Relaxed crystal structures

Ti4Ga2N (P4/mmm), relaxed in r2SCAN:
{"group": "P4/mmm", "cell": {"a": 2.915, "c": 11.708}, "sites": [["Ti", "1a", 0, 0, 0], ["N", "1c", 0.5, 0.5, 0], ["Ti", "2h", 0.5, 0.5, 0.1774], ["Ga", "2g", 0, 0, 0.3395], ["Ti", "1d", 0.5, 0.5, 0.5]]}

Ta4Ga2N (P4/mmm), relaxed in r2SCAN:
{"group": "P4/mmm", "cell": {"a": 2.966, "c": 12.104}, "sites": [["Ta", "1a", 0, 0, 0], ["N", "1c", 0.5, 0.5, 0], ["Ta", "2h", 0.5, 0.5, 0.1835], ["Ga", "2g", 0, 0, 0.3407], ["Ta", "1d", 0.5, 0.5, 0.5]]}

Hf4Ga2N (P4/mmm), relaxed in r2SCAN:
{"group": "P4/mmm", "cell": {"a": 3.117, "c": 12.356}, "sites": [["Hf", "1a", 0, 0, 0], ["N", "1c", 0.5, 0.5, 0], ["Hf", "2h", 0.5, 0.5, 0.182], ["Ga", "2g", 0, 0, 0.3431], ["Hf", "1d", 0.5, 0.5, 0.5]]}

Mo4Ga2N (P4/mmm), relaxed in r2SCAN:
{"group": "P4/mmm", "cell": {"a": 2.947, "c": 11.179}, "sites": [["Mo", "1a", 0, 0, 0], ["N", "1c", 0.5, 0.5, 0], ["Mo", "2h", 0.5, 0.5, 0.1841], ["Ga", "2g", 0, 0, 0.3411], ["Mo", "1d", 0.5, 0.5, 0.5]]}

Ti5Ga2N (I4/mmm), relaxed in r2SCAN:
{"group": "I4/mmm", "cell": {"a": 3.054, "c": 24.916}, "sites": [["Ti", "2a", 0, 0, 0], ["N", "2b", 0, 0, 0.5], ["Ti", "4e", 0, 0, 0.4204], ["Ga", "4e", 0, 0, 0.1472], ["Ti", "4e", 0, 0, 0.2852]]}

Ti2Ga (I4/mmm), relaxed in r2SCAN:
{"group": "I4/mmm", "cell": {"a": 3.185, "c": 9.564}, "sites": [["Ga", "2a", 0, 0, 0], ["Ti", "4e", 0, 0, 0.3358]]}

Ta5Ga2N (I4/mmm), relaxed in r2SCAN:
{"group": "I4/mmm", "cell": {"a": 2.934, "c": 29.078}, "sites": [["Ta", "2a", 0, 0, 0], ["N", "2b", 0, 0, 0.5], ["Ta", "4e", 0, 0, 0.4227], ["Ga", "4e", 0, 0, 0.1439], ["Ta", "4e", 0, 0, 0.2899]]}

Ta2Ga (I4/mmm), relaxed in r2SCAN:
{"group": "I4/mmm", "cell": {"a": 3.414, "c": 8.746}, "sites": [["Ga", "2a", 0, 0, 0], ["Ta", "4e", 0, 0, 0.3352]]}

Ti8Ga4N (P4/mmm), relaxed in r2SCAN:
{"group": "P4/mmm", "cell": {"a": 4.047, "c": 11.945}, "sites": [["N", "1c", 0.5, 0.5, 0], ["Ti", "2f", 0, 0.5, 0], ["Ti", "2h", 0.5, 0.5, 0.1772], ["Ga", "2g", 0, 0, 0.175], ["Ti", "4i", 0, 0.5, 0.3401], ["Ga", "1b", 0, 0, 0.5], ["Ga", "1d", 0.5, 0.5, 0.5]]}

Hf8Ga4N (P4/mmm), relaxed in r2SCAN:
{"group": "P4/mmm", "cell": {"a": 4.327, "c": 12.661}, "sites": [["N", "1c", 0.5, 0.5, 0], ["Hf", "2f", 0, 0.5, 0], ["Hf", "2h", 0.5, 0.5, 0.1792], ["Ga", "2g", 0, 0, 0.1762], ["Hf", "4i", 0, 0.5, 0.3454], ["Ga", "1b", 0, 0, 0.5], ["Ga", "1d", 0.5, 0.5, 0.5]]}

Ti8Ga4N (P4/mbm), relaxed in r2SCAN:
{"group": "P4/mbm", "cell": {"a": 5.684, "c": 12.121}, "sites": [["N", "2a", 0, 0, 0], ["Ti", "4g", 0.2166, 0.7166, 0], ["Ti", "4e", 0, 0, 0.1757], ["Ga", "4f", 0, 0.5, 0.1778], ["Ti", "8k", 0.2457, 0.7457, 0.3408], ["Ga", "2b", 0, 0, 0.5], ["Ga", "2c", 0, 0.5, 0.5]]}

Ti8Ga4N (Pmmm), relaxed in r2SCAN:
{"group": "Pmmm", "cell": {"a": 4.024, "b": 3.918, "c": 12.616}, "sites": [["N", "1f", 0.5, 0.5, 0], ["Ti", "1b", 0.5, 0, 0], ["Ti", "1e", 0, 0.5, 0], ["Ti", "2t", 0.5, 0.5, 0.1702], ["Ga", "2q", 0, 0, 0.1609], ["Ga", "2s", 0.5, 0, 0.3416], ["Ti", "2r", 0, 0.5, 0.3274], ["Ti", "1c", 0, 0, 0.5], ["Ti", "1h", 0.5, 0.5, 0.5]]}

Ti8Ga4N (P63/mmc), relaxed in r2SCAN:
{"group": "P6_3/mmc", "cell": {"a": 5.915, "c": 13.521}, "sites": [["N", "2a", 0, 0, 0], ["Ti", "12k", 0.1668, 0.3336, 0.0843], ["Ti", "4f", "1/3", "2/3", 0.5856], ["Ga", "6h", 0.8343, 0.6686, 0.25], ["Ga", "2c", "1/3", "2/3", 0.25]]}
